Relaxed structures from a DFT study of interstitial H in amorphous InGaZnO4 of low density (5.53 g/cm³)

They can include metastable forms and reference structures, such as a clean host or a free molecule. Learned potentials proposed many of the starting structures, and made any amorphous part.

A periodic cell (Ga24HIn24O96Zn24, charge -1), relaxed in r2SCAN:
169
Lattice="13.19 0 0 0 13.19 0 0 0 13.19" pbc="T T T"
O 1.622 3.698 0.041
In 8.002 4.779 0.096
O 5.596 0.95 0.217
Zn 8.328 7.702 0.162
In 11.385 4.74 0.36
Zn 12.84 7.772 0.38
O 11.299 11.719 0.366
Ga 3.08 7.196 0.492
O 0.318 0.769 0.603
O 9.582 9.031 0.639
Ga 5.701 9.4 0.585
O 9.944 1.269 0.67
O 4.398 3.812 0.701
Zn 9.394 12.592 0.67
O 7.449 3.016 1.123
O 4.539 8.051 1.178
Zn 11.733 1.177 1.503
O 7.581 6.411 1.506
O 0.679 11.202 1.624
O 9.762 4.726 1.677
Zn 1.351 4.439 1.813
O 2.305 6.234 1.825
O 3.311 12.635 1.789
In 6.48 1.281 2.035
Ga 12.078 11.305 1.988
Zn 1.446 13.033 2.032
O 12.682 4.772 2.068
O 13.099 7.874 2.247
O 6.672 9.168 2.23
O 8.793 11.636 2.189
In 9.191 2.726 2.342
Ga 4.183 3.767 2.534
In 9.006 9.624 2.583
In 5.888 7.058 2.653
O 6.04 12.594 2.948
O 11.224 2.433 2.985
O 11.695 12.848 2.972
O 2.476 3.579 3.105
Ga 1.345 7.114 3.122
O 11.164 10.182 3.119
O 8.204 1.158 3.207
O 5.107 5.213 3.214
O 5.49 2.65 3.309
In 9.034 5.964 3.28
Ga 4.257 12.375 3.333
O 9.776 7.869 3.414
Zn 11.677 8.321 3.494
O 1.015 0.842 3.625
Ga 11.898 4.07 3.566
Ga 6.024 9.922 3.837
In 7.959 12.454 3.944
O 8.348 3.967 4.009
Zn 12.374 1.137 4.136
O 4.379 10.691 4.06
Ga 6.476 4.286 4.188
O 2.214 8.313 4.231
O 7.137 6.292 4.317
O 3.866 0.531 4.513
O 10.77 5.183 4.521
O 0.872 5.905 4.526
O 7.68 10.35 4.48
Zn 11.07 11.63 4.478
O 5.377 8.316 4.579
Zn 1.606 4.087 4.764
Ga 2.177 1.024 4.991
O 12.93 3.341 4.965
Zn 3.595 9.231 5.186
In 5.715 1.401 5.266
O 12.462 8.061 5.307
O 9.415 12.019 5.495
Zn 12.102 6.137 5.62
Ga 6.497 7.338 5.73
Zn 1.23 7.55 5.663
O 6.007 3.506 5.797
Zn 9.281 4.101 5.834
O 11.701 1.082 5.944
O 2.305 2.641 5.939
O 12.103 11.084 5.976
H 8.034 1.661 6.305
O 1.758 12.931 6.3
O 7.913 8.246 6.498
Ga 12.226 2.749 6.595
In 8.316 10.37 6.641
O 8.827 1.985 6.788
O 8.172 5.355 6.825
In 11.85 9.197 6.9
In 10.139 0.146 6.962
O 5.425 6.542 6.96
O 4.998 0.661 7.145
O 10.733 6.768 7.135
O 3.416 9.596 7.114
O 10.766 3.718 7.187
Zn 6.29 4.811 7.188
O 6.521 11.154 7.267
In 0.106 12.097 7.296
O 13.049 5.329 7.362
Ga 8.892 6.94 7.408
O 1.343 7.588 7.512
Ga 1.938 2.861 7.723
O 10.017 9.632 7.76
In 3.218 12.974 7.775
O 0.182 2.34 8.023
Ga 11.343 5.257 8.054
O 0.273 10.05 8.13
Zn 6.782 12.814 8.13
Ga 2.015 9.152 8.199
Zn 5.099 10.229 8.218
O 2.365 4.515 8.289
O 8.83 12.471 8.346
Zn 5.139 2.101 8.44
Ga 1.287 5.991 8.431
O 11.677 12.975 8.434
Zn 4.958 7.323 8.668
O 3.09 1.789 8.787
O 5.447 3.958 8.798
In 8.34 2.336 8.875
O 1.341 12.691 9.02
O 3.981 11.585 9.076
O 6.675 1.206 9.194
O 8.905 7.345 9.209
O 5.822 8.895 9.34
O 3.202 6.743 9.42
O 8.25 4.276 9.477
Zn 3.829 4.868 9.548
Ga 9.957 8.952 9.513
In 13.03 0.917 9.617
O 11.216 5.265 9.869
O 11.676 8.177 9.855
O 9.632 1.461 10.146
O 5.941 6.287 10.086
O 1.905 9.16 10.083
In 10.043 12.547 10.101
Ga 6.583 4.618 10.179
O 0.758 6.413 10.222
In 12.972 9.85 10.308
O 11.032 10.685 10.324
In 7.229 7.872 10.549
Zn 9.418 5.354 10.624
In 2.615 11.653 10.606
Ga 2.908 1.828 10.659
Ga 12.176 6.6 10.693
Ga 2.257 7.377 10.912
O 8.792 9.397 10.886
O 1.08 1.948 10.984
O 3.664 3.472 11.022
O 11.724 0.479 11.219
O 3.411 0.283 11.448
O 0.67 11.454 11.466
O 6.603 4.013 11.867
O 8.379 6.422 11.883
In 10.353 2.086 11.955
O 9.008 11.905 12.019
Zn 7.525 10.652 12.063
O 9.766 4.084 12.2
O 3.229 6.125 12.177
In 10.456 10.136 12.33
O 12.037 6.398 12.51
O 6.826 8.732 12.499
O 12.53 9.333 12.459
O 3.202 10.847 12.484
Zn 12.696 12.624 12.499
Ga 3.228 4.322 12.588
Ga 0.581 2.297 12.722
O 1.799 8.16 12.722
Zn 5.774 2.723 12.875
O 12.074 2.889 12.913
In 1.331 10.212 13.125
In 4.362 12.51 13.148
O 5.937 11.109 13.168

A periodic cell (Ga24HIn24O96Zn24, charge -1), relaxed in HSE06:
169
Lattice="13.19 0 0 0 13.19 0 0 0 13.19" pbc="T T T"
O 1.642 3.679 0.055
In 7.986 4.787 0.084
Zn 8.346 7.705 0.145
O 5.617 0.946 0.189
In 11.38 4.751 0.365
Zn 12.812 7.79 0.389
O 11.309 11.717 0.388
Ga 3.085 7.204 0.493
O 0.293 0.797 0.605
O 9.571 9.064 0.631
Ga 5.724 9.378 0.577
O 9.983 1.269 0.656
O 4.399 3.809 0.695
Zn 9.392 12.592 0.732
O 7.455 3.033 1.107
O 4.566 8.026 1.168
Zn 11.723 1.137 1.545
O 7.59 6.407 1.489
O 0.691 11.206 1.599
O 9.776 4.732 1.692
Zn 1.359 4.461 1.808
O 2.289 6.269 1.827
O 3.314 12.658 1.773
In 6.489 1.267 2.006
Ga 12.101 11.298 1.999
Zn 1.449 13.049 2.026
O 12.68 4.75 2.06
O 6.684 9.156 2.222
In 9.194 2.739 2.323
O 13.078 7.869 2.256
O 8.819 11.646 2.281
Ga 4.197 3.751 2.527
In 5.907 7.033 2.646
In 9.01 9.642 2.581
O 6.034 12.556 2.844
O 8.265 1.093 3.038
O 11.222 2.437 2.988
O 11.745 12.845 2.987
O 2.49 3.609 3.102
Ga 1.33 7.131 3.131
O 11.182 10.19 3.129
O 5.139 5.186 3.206
O 5.504 2.626 3.273
In 9.025 5.966 3.27
Ga 4.273 12.379 3.305
O 9.759 7.877 3.385
Zn 11.662 8.326 3.506
O 1.049 0.839 3.645
Ga 11.886 4.077 3.562
Ga 6.014 9.909 3.812
O 8.346 3.949 4.002
O 4.38 10.69 4.032
In 7.881 12.508 4.008
Zn 12.408 1.158 4.15
Ga 6.473 4.197 4.163
O 7.15 6.294 4.294
O 2.173 8.328 4.254
O 3.906 0.51 4.518
O 10.757 5.192 4.507
O 0.85 5.913 4.519
O 7.639 10.369 4.492
Zn 11.031 11.654 4.462
O 5.371 8.304 4.553
Zn 1.594 4.085 4.754
Ga 2.225 1.016 5
O 12.913 3.343 4.964
Zn 3.582 9.244 5.17
In 5.806 1.278 5.295
O 12.421 8.081 5.344
O 9.4 11.999 5.523
Zn 12.039 6.158 5.651
Ga 6.486 7.318 5.702
Zn 1.191 7.529 5.674
O 6.021 3.434 5.781
Zn 9.27 4.116 5.839
O 11.688 1.083 5.943
O 2.288 2.638 5.941
O 12.107 11.157 5.973
H 8.076 1.626 6.342
O 1.784 12.938 6.318
O 7.898 8.226 6.477
Ga 12.214 2.742 6.593
In 8.29 10.328 6.599
O 8.852 1.952 6.835
O 8.133 5.343 6.823
O 5.415 6.537 6.937
In 11.846 9.294 6.876
In 10.163 0.111 6.974
Zn 6.243 4.786 7.14
O 10.682 6.718 7.141
O 3.409 9.603 7.112
O 4.987 0.647 7.168
O 10.769 3.72 7.181
In 0.13 12.124 7.301
O 13.027 5.36 7.382
Ga 8.857 6.92 7.406
O 6.572 11.129 7.351
O 1.377 7.582 7.516
Ga 1.928 2.861 7.721
O 10.011 9.644 7.742
In 3.225 12.981 7.797
O 0.173 2.345 8.023
Ga 11.329 5.245 8.072
O 0.271 10.066 8.116
Ga 2.012 9.155 8.195
Zn 5.093 10.225 8.245
Zn 6.82 12.805 8.171
O 2.335 4.515 8.293
Zn 5.144 2.099 8.43
Ga 1.272 5.998 8.443
O 8.866 12.554 8.41
O 11.708 12.986 8.43
Zn 4.963 7.299 8.668
O 3.081 1.798 8.788
O 5.435 3.959 8.79
In 8.355 2.288 8.903
O 1.345 12.711 9.025
O 3.943 11.572 9.081
O 6.67 1.21 9.207
O 8.877 7.379 9.185
O 3.203 6.731 9.443
O 5.803 8.877 9.355
O 8.256 4.23 9.479
Zn 3.809 4.85 9.543
Ga 9.946 8.952 9.497
In 13.04 0.928 9.619
O 11.203 5.282 9.881
O 11.661 8.194 9.874
O 5.978 6.28 10.063
O 1.873 9.15 10.072
In 10.062 12.567 10.143
O 9.628 1.465 10.208
Ga 6.588 4.605 10.155
O 0.743 6.425 10.229
In 12.964 9.855 10.306
O 11.041 10.708 10.338
In 7.231 7.872 10.541
Zn 9.41 5.302 10.645
In 2.607 11.688 10.618
Ga 2.909 1.831 10.659
Ga 12.163 6.614 10.702
Ga 2.248 7.38 10.913
O 8.8 9.408 10.875
O 1.09 1.93 10.992
O 3.652 3.472 11.026
O 11.744 0.488 11.211
O 3.434 0.294 11.44
O 0.667 11.453 11.456
O 6.597 4.027 11.851
O 8.388 6.42 11.873
In 10.377 2.102 11.975
Zn 7.529 10.652 12.054
O 9.021 11.902 12.056
O 9.75 4.08 12.235
O 3.207 6.121 12.191
In 10.458 10.155 12.331
O 12.016 6.412 12.518
O 6.839 8.723 12.486
O 12.535 9.346 12.46
O 3.185 10.885 12.477
Zn 12.692 12.626 12.504
Ga 3.229 4.321 12.59
Ga 0.575 2.312 12.717
O 1.827 8.184 12.717
O 12.096 2.97 12.806
Zn 5.785 2.732 12.875
In 1.335 10.219 13.104
O 5.916 11.081 13.137
In 4.378 12.513 13.149

A periodic cell (Ga24HIn24O96Zn24, charge -1), relaxed in r2SCAN:
169
Lattice="13.19 0 0 0 13.19 0 0 0 13.19" pbc="T T T"
O 1.67 3.725 0.002
In 8.034 4.783 0.125
Zn 8.284 7.725 0.209
O 5.766 0.919 0.293
In 11.408 4.76 0.367
Zn 12.923 7.769 0.422
O 11.331 11.722 0.379
Ga 3.184 7.258 0.522
O 0.327 0.806 0.556
O 9.698 8.926 0.646
O 9.976 1.271 0.68
O 4.436 3.808 0.654
Zn 9.426 12.587 0.671
Ga 5.743 9.61 0.862
O 7.481 3.046 1.218
O 4.645 8.07 1.223
Zn 11.773 1.176 1.486
O 7.671 6.356 1.544
O 0.732 11.266 1.623
O 9.821 4.704 1.72
O 3.403 12.962 1.7
Zn 1.42 4.506 1.767
O 2.417 6.268 1.856
O 12.756 4.768 2.027
Ga 12.122 11.313 2.002
Zn 1.507 13.116 1.956
In 6.582 1.305 2.118
O 8.686 11.546 2.098
O 0.013 7.888 2.298
O 6.906 9.031 2.313
In 9.262 2.731 2.384
Ga 4.205 3.814 2.474
In 5.981 7.045 2.627
In 9.054 9.542 2.554
O 4.901 10.69 2.565
O 11.297 2.449 2.962
O 11.606 12.817 2.983
O 2.514 3.586 3.058
O 11.198 10.167 3.114
O 8.35 1.082 3.192
O 5.198 5.187 3.175
Ga 1.476 7.158 3.169
Ga 4.356 12.352 3.152
O 5.409 2.613 3.285
In 9.14 5.921 3.374
Ga 11.995 4.083 3.543
O 9.832 7.856 3.486
Zn 11.737 8.296 3.522
O 0.897 0.849 3.55
O 6.033 13.094 3.703
Ga 5.972 9.899 3.858
In 8.085 12.376 3.909
Zn 12.266 1.095 4.128
O 8.394 3.897 4.088
Ga 6.545 4.329 4.21
O 2.308 8.375 4.32
O 10.924 5.256 4.434
O 7.198 6.235 4.355
O 3.619 0.223 4.487
O 1.024 5.92 4.55
O 5.395 8.23 4.508
Zn 11.112 11.564 4.536
O 7.596 10.41 4.573
Zn 1.677 4.068 4.73
Ga 1.993 0.899 4.957
O 13.007 3.365 4.97
H 4.652 10.603 5.049
In 5.169 1.558 5.112
O 12.509 8.03 5.34
Zn 3.711 9.222 5.317
O 9.438 12.035 5.519
Zn 12.161 6.108 5.644
O 5.956 3.468 5.747
Ga 6.507 7.318 5.72
Zn 1.278 7.569 5.7
O 11.649 1.121 5.93
O 2.417 2.529 5.854
O 12.116 10.972 6.018
Zn 9.026 3.708 6.069
O 1.625 12.908 6.339
O 7.904 8.216 6.524
Ga 12.229 2.777 6.565
In 8.323 10.363 6.696
O 8.689 1.918 6.915
O 8.138 5.279 6.862
O 5.415 6.531 6.946
In 10.027 0.282 6.972
O 4.949 0.725 6.976
In 11.854 9.086 6.975
O 10.769 3.713 7.176
Zn 6.254 4.785 7.183
O 10.717 6.773 7.159
O 3.454 9.428 7.276
O 13.035 5.296 7.381
Ga 8.863 6.877 7.426
O 6.54 11.135 7.388
In 0.017 12.043 7.376
Ga 1.98 2.85 7.631
O 1.224 7.582 7.56
In 3.191 12.989 7.704
O 10.011 9.58 7.801
O 0.23 2.344 7.955
Ga 11.318 5.243 8.055
O 2.411 4.518 8.162
O 0.266 10.029 8.207
Ga 1.99 9.08 8.291
Zn 5.081 10.225 8.296
Zn 6.872 12.732 8.287
Zn 5.163 2.055 8.38
Ga 1.289 5.957 8.437
O 8.863 12.382 8.369
O 11.63 13.049 8.431
O 3.113 1.787 8.73
Zn 4.954 7.333 8.657
O 5.476 3.91 8.783
In 8.276 2.268 8.916
O 3.949 11.643 9.037
O 1.325 12.724 9.026
O 8.856 7.275 9.238
O 6.584 1.118 9.25
O 3.173 6.729 9.393
O 5.785 8.88 9.42
O 8.246 4.215 9.533
Zn 3.861 4.88 9.466
Ga 9.92 8.87 9.537
In 13.032 0.973 9.584
O 11.196 5.254 9.877
O 11.663 8.145 9.886
O 5.908 6.253 10.084
In 10.064 12.525 10.123
Ga 6.582 4.595 10.202
O 0.771 6.342 10.248
O 1.877 9.095 10.16
O 9.45 1.365 10.298
In 12.968 9.818 10.366
O 11.051 10.675 10.364
Ga 2.929 1.885 10.604
Zn 9.38 5.399 10.612
In 2.597 11.76 10.596
Ga 12.187 6.563 10.709
In 7.161 7.87 10.657
O 1.105 1.982 10.945
Ga 2.265 7.336 10.943
O 8.784 9.353 10.908
O 3.664 3.532 10.956
O 11.736 0.532 11.19
O 3.48 0.367 11.411
O 0.67 11.471 11.463
O 6.617 4.003 11.902
O 8.328 6.434 11.904
In 10.346 2.114 11.963
O 9.047 11.857 12.044
Zn 7.532 10.638 12.096
O 9.772 4.121 12.217
O 3.273 6.168 12.196
In 10.47 10.11 12.354
Ga 3.276 4.353 12.545
O 12.089 6.412 12.533
O 12.575 9.336 12.503
O 3.203 10.947 12.454
Zn 12.682 12.643 12.469
O 6.804 8.81 12.636
Ga 0.599 2.344 12.683
O 1.846 8.18 12.789
Zn 5.855 2.693 12.932
O 12.093 2.933 12.85
In 1.366 10.241 13.12
In 4.422 12.569 13.088
O 6.001 11.211 13.162

A periodic cell (Ga24HIn24O96Zn24, charge -1), relaxed in HSE06:
169
Lattice="13.19 0 0 0 13.19 0 0 0 13.19" pbc="T T T"
O 1.672 3.721 0.012
In 8.02 4.774 0.126
Zn 8.304 7.715 0.183
O 5.778 0.908 0.307
In 11.402 4.758 0.376
Zn 12.902 7.782 0.426
O 11.341 11.711 0.375
Ga 3.195 7.269 0.515
O 0.316 0.821 0.556
O 9.707 8.937 0.615
O 9.989 1.264 0.681
O 4.429 3.795 0.651
Zn 9.439 12.573 0.667
Ga 5.766 9.597 0.847
O 7.491 3.045 1.225
O 4.672 8.061 1.206
Zn 11.767 1.155 1.508
O 7.681 6.353 1.531
O 0.738 11.264 1.595
O 9.823 4.697 1.729
O 3.413 12.95 1.696
Zn 1.422 4.533 1.766
O 2.413 6.303 1.85
O 12.75 4.754 2.021
Ga 12.135 11.31 1.994
Zn 1.512 13.119 1.952
In 6.588 1.315 2.12
O 8.711 11.537 2.118
O 0.005 7.891 2.301
O 6.922 9.029 2.303
In 9.262 2.732 2.394
Ga 4.212 3.811 2.47
In 9.073 9.537 2.515
In 5.999 7.041 2.61
O 4.918 10.697 2.56
O 11.292 2.458 2.965
O 11.639 12.82 2.977
O 2.523 3.617 3.055
O 5.228 5.179 3.143
O 11.209 10.178 3.115
Ga 4.369 12.352 3.147
O 8.355 1.066 3.166
Ga 1.476 7.178 3.17
O 5.4 2.599 3.275
In 9.137 5.922 3.356
O 9.828 7.856 3.448
Ga 11.991 4.098 3.545
Zn 11.735 8.304 3.525
O 0.915 0.837 3.565
O 6.041 13.103 3.7
Ga 5.969 9.887 3.844
In 8.078 12.371 3.907
Zn 12.285 1.121 4.126
O 8.39 3.89 4.088
Ga 6.553 4.331 4.202
O 7.202 6.231 4.34
O 2.265 8.389 4.346
O 10.911 5.272 4.412
O 3.63 0.225 4.476
O 1.026 5.925 4.522
O 5.393 8.221 4.484
Zn 11.105 11.591 4.52
O 7.566 10.425 4.584
Zn 1.666 4.072 4.723
Ga 2.011 0.893 4.967
O 12.99 3.366 4.971
H 4.645 10.604 5.035
In 5.169 1.555 5.099
Zn 3.686 9.223 5.32
O 12.457 8.045 5.379
O 9.425 12.029 5.519
O 5.936 3.465 5.72
Zn 12.021 6.149 5.706
Ga 6.488 7.304 5.7
Zn 1.227 7.518 5.7
O 11.643 1.12 5.923
O 2.396 2.531 5.859
O 12.135 11.054 6.013
Zn 9 3.687 6.095
O 1.659 12.909 6.355
O 7.894 8.188 6.501
Ga 12.224 2.767 6.565
In 8.3 10.315 6.659
O 8.705 1.899 6.949
O 8.085 5.248 6.862
O 5.398 6.541 6.937
In 11.865 9.203 6.948
In 10.042 0.268 6.97
O 4.928 0.75 6.959
O 10.771 3.694 7.187
Zn 6.195 4.777 7.168
O 10.655 6.696 7.181
O 3.454 9.447 7.285
O 13.004 5.321 7.405
Ga 8.818 6.835 7.421
O 6.586 11.112 7.441
In 0.047 12.079 7.389
Ga 1.976 2.849 7.635
O 1.26 7.571 7.559
In 3.209 13.002 7.718
O 10.009 9.571 7.775
O 0.226 2.348 7.956
Ga 11.301 5.207 8.093
O 2.381 4.518 8.174
O 0.27 10.045 8.191
Ga 1.991 9.077 8.285
Zn 5.082 10.228 8.322
Zn 6.936 12.709 8.331
Zn 5.176 2.046 8.383
Ga 1.264 5.959 8.448
O 8.912 12.429 8.409
O 11.661 13.072 8.424
O 3.112 1.794 8.737
Zn 4.954 7.322 8.674
O 5.462 3.908 8.79
In 8.296 2.234 8.944
O 3.941 11.656 9.046
O 1.335 12.751 9.036
O 8.822 7.28 9.214
O 6.594 1.112 9.25
O 3.177 6.72 9.418
O 5.784 8.871 9.436
O 8.242 4.18 9.539
Zn 3.836 4.863 9.472
Ga 9.91 8.83 9.504
In 13.042 0.989 9.589
O 11.188 5.257 9.907
O 11.649 8.153 9.907
O 5.935 6.247 10.078
O 1.851 9.081 10.146
In 10.098 12.543 10.143
Ga 6.581 4.583 10.199
O 9.452 1.364 10.346
O 0.759 6.35 10.256
In 12.972 9.82 10.36
O 11.086 10.711 10.374
Ga 2.929 1.888 10.609
Zn 9.373 5.341 10.641
In 7.17 7.863 10.648
In 2.603 11.797 10.604
Ga 12.179 6.571 10.726
Ga 2.259 7.337 10.945
O 8.811 9.344 10.885
O 1.113 1.975 10.957
O 3.656 3.53 10.968
O 11.755 0.546 11.187
O 3.501 0.381 11.416
O 0.684 11.468 11.453
O 6.622 3.991 11.899
O 8.326 6.417 11.897
In 10.357 2.115 11.986
O 9.058 11.842 12.043
Zn 7.537 10.634 12.076
O 3.261 6.165 12.206
O 9.759 4.105 12.252
In 10.482 10.111 12.326
O 3.199 10.975 12.443
O 12.072 6.413 12.548
O 12.591 9.34 12.492
Zn 12.69 12.64 12.462
Ga 3.268 4.354 12.552
O 6.827 8.808 12.618
Ga 0.593 2.354 12.686
O 12.098 2.971 12.803
O 1.876 8.202 12.778
Zn 5.848 2.687 12.934
In 1.378 10.245 13.098
O 5.992 11.193 13.141
In 4.434 12.567 13.091

A periodic cell (Ga24HIn24O96Zn24, charge -1), relaxed in r2SCAN:
169
Lattice="13.19 0 0 0 13.19 0 0 0 13.19" pbc="T T T"
O 1.625 3.69 0.036
In 8.016 4.78 0.064
Zn 8.359 7.702 0.141
O 5.6 0.957 0.217
In 11.4 4.713 0.328
Zn 12.892 7.734 0.374
O 11.332 11.714 0.376
Ga 3.111 7.199 0.494
O 0.328 0.751 0.599
Ga 5.73 9.405 0.593
O 9.928 1.256 0.704
O 4.409 3.796 0.703
O 9.6 9.017 0.675
Zn 9.414 12.575 0.676
O 7.444 3.031 1.118
O 4.562 8.064 1.192
Zn 11.737 1.18 1.498
O 7.593 6.426 1.497
O 9.774 4.73 1.633
O 0.697 11.19 1.652
Zn 1.381 4.432 1.813
O 2.342 6.225 1.823
O 3.314 12.6 1.767
In 6.503 1.262 2.031
O 12.707 4.757 2.042
Ga 12.094 11.314 2.011
Zn 1.457 13.029 2.03
O 13.133 7.859 2.247
O 6.699 9.199 2.244
O 8.822 11.653 2.211
In 9.194 2.733 2.331
Ga 4.222 3.787 2.53
In 9.039 9.653 2.617
In 5.914 7.109 2.669
O 6.068 12.581 2.908
O 11.218 2.442 2.985
O 11.68 12.853 2.975
O 2.519 3.593 3.11
Ga 1.383 7.11 3.12
O 11.187 10.195 3.146
O 8.2 1.199 3.219
O 5.171 5.225 3.188
In 9.061 6.022 3.18
O 5.502 2.64 3.329
Ga 4.295 12.374 3.295
O 9.809 7.897 3.436
Ga 11.919 4.067 3.539
Zn 11.721 8.341 3.503
O 0.982 0.863 3.597
Ga 6.087 9.975 3.864
O 8.397 4.04 3.98
In 8.031 12.49 3.981
Zn 12.339 1.117 4.141
O 4.43 10.723 4.095
Ga 6.551 4.389 4.192
O 2.286 8.298 4.216
O 7.181 6.345 4.318
O 3.798 0.539 4.426
O 10.824 5.25 4.457
O 0.93 5.898 4.528
O 7.738 10.388 4.518
Zn 11.103 11.644 4.542
O 5.429 8.354 4.585
Zn 1.62 4.067 4.761
Ga 2.117 0.988 4.989
O 12.929 3.36 4.96
Zn 3.643 9.247 5.186
In 5.391 1.66 5.272
O 12.538 8.035 5.287
O 6.913 0.21 5.588
Zn 12.208 6.114 5.593
O 9.504 12.073 5.572
Zn 9.39 4.414 5.723
Zn 1.311 7.56 5.659
O 6.069 3.585 5.781
Ga 6.547 7.388 5.752
O 11.687 1.043 5.949
O 2.307 2.617 5.929
O 12.227 10.976 5.914
H 6.44 12.669 6.041
O 1.686 12.929 6.301
O 7.918 8.338 6.549
Ga 12.198 2.718 6.563
O 8.195 5.46 6.815
In 8.388 10.475 6.757
O 5.449 6.561 6.936
In 11.916 9.14 6.899
In 9.936 0.358 7.051
O 4.721 0.866 7.056
O 10.731 3.743 7.08
O 10.766 6.76 7.087
O 3.433 9.579 7.117
Zn 6.345 4.852 7.23
O 6.466 11.218 7.243
In 0.007 12.11 7.296
O 13.061 5.315 7.35
Ga 8.945 7.043 7.41
O 1.355 7.587 7.514
Ga 1.923 2.86 7.717
O 10.084 9.523 7.762
In 3.126 13.007 7.799
O 0.153 2.361 8.009
Ga 11.344 5.249 8.017
O 2.388 4.519 8.244
Ga 2.024 9.159 8.201
O 0.288 10.047 8.158
Zn 5.092 10.239 8.227
Zn 6.925 12.722 8.315
Ga 1.299 5.979 8.414
O 8.831 12.095 8.385
O 11.603 12.996 8.44
Zn 5.156 2.074 8.462
In 8.564 2.196 8.68
Zn 5.002 7.319 8.664
O 3.019 1.8 8.831
O 5.447 3.94 8.779
O 1.285 12.684 9.021
O 6.726 1.205 9.085
O 3.941 11.604 9.056
O 8.978 7.31 9.23
O 5.848 8.905 9.343
O 3.262 6.726 9.431
O 8.305 4.107 9.461
Zn 3.845 4.843 9.529
Ga 10.023 8.934 9.543
In 13 0.928 9.601
O 11.239 5.226 9.834
O 11.733 8.135 9.867
O 6.087 6.239 9.969
Ga 6.648 4.528 10.128
O 1.934 9.136 10.087
In 10.039 12.476 10.12
O 0.802 6.375 10.214
In 13.006 9.816 10.326
O 11.063 10.634 10.347
O 9.315 1.25 10.38
In 7.274 7.85 10.534
Zn 9.413 5.308 10.563
In 2.6 11.666 10.61
Ga 2.871 1.841 10.683
Ga 12.212 6.545 10.676
Ga 2.295 7.359 10.906
O 8.828 9.353 10.902
O 1.043 1.951 10.991
O 3.656 3.474 11.023
O 11.706 0.489 11.2
O 3.397 0.293 11.457
O 0.671 11.441 11.477
O 6.566 4.06 11.863
O 8.43 6.407 11.875
In 10.291 2.042 11.968
Zn 7.548 10.61 12.069
O 9.04 11.822 12.068
O 9.78 4.065 12.169
O 3.263 6.122 12.185
In 10.491 10.107 12.368
O 12.095 6.359 12.495
O 6.835 8.71 12.498
O 12.559 9.311 12.483
O 3.205 10.849 12.472
Zn 12.691 12.634 12.479
Ga 3.24 4.319 12.593
Ga 0.567 2.29 12.733
O 1.826 8.156 12.727
Zn 5.804 2.722 12.864
O 12.044 2.831 12.95
In 1.343 10.213 13.144
O 5.945 11.103 13.148
In 4.374 12.508 13.136
